Relaxed surfaces of ScLiAl2 (P4/mmm)

Miller indices refer to the conventional cell with roughly a = 4.2 Å, c = 4.0 Å. A slab's termination, or an adsorbate's site, needn't be the most stable one. Unless it was free, the lattice is the bulk crystal's, which may come from another functional.

A (111) slab (14 Al, 7 Li and 7 Sc atoms), relaxed in r2SCAN+rVV10:
28
Lattice="5.7989 0 0 2.8994 5.1021 0 0 0 29.2146" pbc="T T F"
Li 2.899 3.499 7.397
Al 1.419 0.838 7.529
Al 4.38 0.838 7.529
Sc 5.799 3.417 7.481
Sc 2.899 1.889 9.817
Al 4.382 4.399 9.823
Al 7.216 4.399 9.823
Li 5.799 1.844 9.889
Li 2.899 0.172 12.211
Sc 5.799 0.157 12.219
Al 4.341 2.712 12.236
Al 7.257 2.712 12.236
Al 1.45 1.063 14.607
Al 4.349 1.063 14.607
Li 2.899 3.614 14.607
Sc 5.799 3.614 14.607
Sc 2.899 1.968 16.996
Li 5.799 1.953 17.003
Al 4.341 4.515 16.978
Al 7.257 4.515 16.978
Li 2.899 0.281 19.325
Sc 5.799 0.236 19.398
Al 4.382 2.828 19.391
Al 7.216 2.828 19.391
Al 1.48 1.287 21.686
Al 4.319 1.287 21.686
Sc 5.799 3.81 21.734
Li 2.899 3.728 21.818
